Relaxed surfaces of MoTi15Pb8O40 (Cm)

Miller indices refer to the conventional cell with roughly a = 10.1 Å, b = 15.0 Å, c = 11.6 Å, beta = 90.0°. A slab's termination, or an adsorbate's site, needn't be the most stable one. Unless it was free, the lattice is the bulk crystal's, which may come from another functional.

A (20-1) slab (3 Mo, 120 O, 24 Pb and 45 Ti atoms), relaxed in r2SCAN with the first 64 atoms held:
192
Lattice="14.701 0 0 -6.9827 12.9369 0 0 0 27.941" pbc="T T F"
O -1.586 7.489 11.938
O 0.375 10.775 11.938
O 9.328 1.022 12.011
O 11.249 4.243 12.011
Pb 3.111 6.915 12.231
Pb 13.915 0.469 12.275
Pb 1.122 3.732 12.27
Pb 4.967 10.177 12.27
O 1.712 1.163 12.451
O 3.674 4.437 12.487
O 5.559 7.596 12.487
O 7.508 10.878 12.451
Ti 10.296 2.628 12.638
Ti -2.49 5.857 12.606
Mo -0.442 9.034 12.621
Ti 1.381 12.346 12.606
O 6.714 0.422 12.711
O 10.536 6.828 12.711
O -2.158 10.058 12.725
O 8.657 3.606 12.755
O 6.118 2.935 13.61
O 8.042 6.159 13.61
O -4.74 9.394 13.589
O -2.8 12.646 13.589
O -0.756 2.713 13.701
O 1.172 5.885 13.73
O 3.096 9.11 13.73
O 4.971 12.314 13.701
Ti 2.459 0.726 13.918
Ti 8.248 10.428 13.918
Ti 5.505 1.083 14.046
Ti 4.405 3.96 13.951
Ti 6.325 7.18 13.951
Ti 9.38 7.578 14.046
Ti -3.376 10.785 14.006
Ti 7.467 4.316 14.071
O 0.03 8.753 14.222
O 10.706 2.384 14.282
O -2.097 5.671 14.253
O 1.732 12.089 14.253
O 3.815 2.118 14.352
O 5.758 5.336 14.408
O 7.667 8.574 14.352
O -5.107 11.818 14.354
O 1.286 1.462 15.233
O 7.042 11.111 15.233
Ti -0.379 2.443 15.338
O 3.217 4.674 15.269
O 5.133 7.886 15.269
Ti 5.388 12.11 15.338
Ti 1.567 5.652 15.374
Ti 3.489 8.874 15.374
O 6.244 0.598 15.514
O 8.217 3.868 15.536
O 10.158 7.158 15.514
O -2.646 10.35 15.483
Pb 8.799 1.337 15.709
Pb 10.721 4.559 15.709
O 13.411 0.77 15.844
Pb -2.157 7.791 15.776
Pb -0.162 11.135 15.776
O 0.628 4.029 16.003
O 2.533 7.26 15.998
O 4.47 10.471 16.003
O 7.966 2.147 7.226
O 9.613 4.907 7.226
O -3.099 8.445 7.489
O -1.185 11.653 7.489
Pb -0.608 4.807 7.605
Pb 3.199 11.189 7.605
Pb 12.195 1.495 7.72
O 1.623 5.316 7.836
O 3.811 8.983 7.836
Ti 6.409 0.41 7.928
O -0.206 2.173 7.931
Mo 8.387 3.767 7.9
Ti 10.402 7.102 7.928
Pb 1.375 7.951 7.948
O 5.708 12.086 7.931
O 4.963 1.462 8.042
O 6.853 4.682 8.023
O 8.789 7.875 8.042
Ti -2.404 10.205 8.025
O -3.935 11.119 8.195
O 4.253 4.046 8.987
O -0.651 6.602 9.033
O 6.178 7.273 8.987
O 1.599 10.374 9.033
O 10.447 0.413 9.087
O 2.379 0.766 9.079
O 12.317 3.547 9.087
O 8.175 10.48 9.079
Ti 3.779 2.141 9.319
Ti 2.565 4.998 9.296
Ti 4.538 8.306 9.296
Ti 7.63 8.594 9.319
Ti 0.709 1.744 9.368
Ti 5.618 5.419 9.35
Ti 6.52 11.484 9.368
Ti -5.108 11.819 9.434
O 6.951 0.305 9.548
O 8.888 3.468 9.535
O 10.752 6.675 9.548
O 2.004 3.175 9.688
O 3.909 6.439 9.674
O 5.877 9.665 9.688
O -1.917 9.914 9.67
O -6.873 12.871 9.8
O -0.439 2.444 10.727
O 1.441 5.661 10.679
Ti -0.198 6.648 10.721
O 3.421 8.98 10.679
Ti 1.774 9.954 10.721
O 5.359 12.163 10.727
Ti 10.715 0.197 10.792
O 4.56 1.734 10.79
Ti 12.634 3.414 10.792
O 6.404 4.95 10.773
O 8.359 8.101 10.79
O -4.345 11.363 10.908
Pb 6.922 2.342 11.146
Pb 8.945 5.733 11.146
Pb -3.781 8.874 11.078
Pb -1.887 12.049 11.078
O 0.805 8.291 11.19
O 11.667 1.81 11.382
O -1.103 5.02 11.396
O 2.777 11.523 11.396
O -1.765 3.281 16.559
O 0.193 6.468 16.633
O 2.118 9.695 16.633
O 3.993 12.932 16.559
Pb 2.847 2.677 17.006
Pb 4.808 5.902 17.013
Pb 6.715 9.16 17.006
Pb -6.008 12.355 16.958
O 3.469 0.082 17.181
Mo 12.101 1.551 17.231
O 10.389 2.573 17.237
O 5.431 3.35 17.165
Ti -0.784 4.852 17.177
O -2.407 5.858 17.248
O 7.35 6.567 17.165
Ti 1.147 8.086 17.187
O 9.294 9.845 17.181
Ti 3.076 11.323 17.177
O 1.42 12.273 17.248
O -0.466 9.049 17.263
O 1.024 1.573 18.306
O 7.96 1.814 18.292
O 2.936 4.814 18.319
O 9.903 5.071 18.292
O 4.877 8.067 18.319
O -2.886 8.308 18.273
O 6.821 11.289 18.306
O -0.963 11.531 18.273
Ti 9.253 3.25 18.611
Ti 7.28 0.056 18.653
Ti 6.136 2.931 18.658
Ti 8.053 6.145 18.658
Ti 11.127 6.504 18.653
Ti -4.714 9.402 18.676
Ti -1.619 9.737 18.656
Ti -2.794 12.619 18.676
O 12.49 1.319 18.872
O 7.616 4.227 18.947
O -0.554 4.655 18.902
O 1.449 7.907 18.911
O 3.359 11.213 18.902
O 5.657 1.004 18.959
O 9.522 7.482 18.959
O -3.236 10.702 19.001
O 3.012 0.394 19.869
O 4.949 3.636 19.851
O 6.869 6.855 19.851
O 8.802 10.099 19.869
Ti 1.448 1.323 19.987
O 10.184 2.695 20.028
Ti 3.383 4.557 19.992
Ti 5.315 7.796 19.992
Ti 7.243 11.034 19.987
O -2.696 5.963 20.118
O -0.706 9.192 20.089
O 1.191 12.477 20.118
Pb -0.253 6.793 20.206
Pb 1.62 9.933 20.206
Pb 10.361 0.221 20.319
Pb 12.445 3.715 20.319
O 2.114 3.122 20.472
O 4.039 6.361 20.472
O 5.975 9.594 20.472
O -6.796 12.825 20.474
